Relaxed structures from a DFT study of the recoil ejection of H from the surface of initially bare Ru(0001), then modified (added H: 1.3 per nm²)

They can include metastable forms, forms that only their symmetry keeps from distorting, and reference structures, such as a clean host or a free molecule. Many lattices were held, and may come from another functional. Learned potentials proposed many of the starting structures, and made any amorphous part.

A slab (1 H and 60 Ru atoms), relaxed in r2SCAN with the first 24 atoms held:
61
Lattice="9.3427 0 0 -4.6713 8.091 0 0 0 23.5" pbc="T T F"
Ru 3.114 0 2
Ru 7.786 0 2
Ru 0.779 1.349 2
Ru 5.45 1.349 2
Ru -1.557 2.697 2
Ru 3.114 2.697 2
Ru 0.779 4.045 2
Ru 5.45 4.045 2
Ru -1.557 5.394 2
Ru 3.114 5.394 2
Ru -3.893 6.742 2
Ru 0.779 6.742 2
Ru 1.557 0 4.126
Ru 6.229 0 4.126
Ru -0.779 1.349 4.126
Ru 3.893 1.349 4.126
Ru 1.557 2.697 4.126
Ru 6.229 2.697 4.126
Ru -0.779 4.045 4.126
Ru 3.893 4.045 4.126
Ru -3.114 5.394 4.126
Ru 1.557 5.394 4.126
Ru -0.779 6.742 4.126
Ru 3.893 6.742 4.126
Ru 5.447 1.342 6.247
Ru 3.109 2.687 6.248
Ru 0.772 4.036 6.249
Ru 5.445 4.038 6.25
Ru -1.561 5.389 6.247
Ru 0.774 6.734 6.249
Ru 0.774 1.341 6.262
Ru 7.78 2.688 6.258
Ru 3.108 5.383 6.262
Ru 5.445 6.734 6.26
Ru -1.563 8.082 6.258
Ru 3.109 8.083 6.26
Ru 1.561 0.002 8.406
Ru 6.221 0.003 8.39
Ru -0.779 1.352 8.406
Ru 3.899 1.352 8.397
Ru 1.563 2.708 8.392
Ru 6.228 2.701 8.399
Ru 3.894 4.042 8.398
Ru -0.779 4.053 8.397
Ru -3.107 5.389 8.39
Ru 1.553 5.393 8.398
Ru -0.775 6.744 8.399
Ru 3.892 6.742 8.399
Ru 3.134 0.001 10.457
Ru 5.449 1.348 10.458
Ru 0.786 1.362 10.473
Ru -1.566 2.715 10.457
Ru 3.114 2.691 10.458
Ru 0.774 4.042 10.459
Ru 5.445 4.043 10.46
Ru -1.557 5.393 10.458
Ru 3.105 5.378 10.45
Ru 0.779 6.737 10.46
Ru 5.448 6.722 10.474
Ru 3.097 8.079 10.474
H 0.004 0.007 11.546
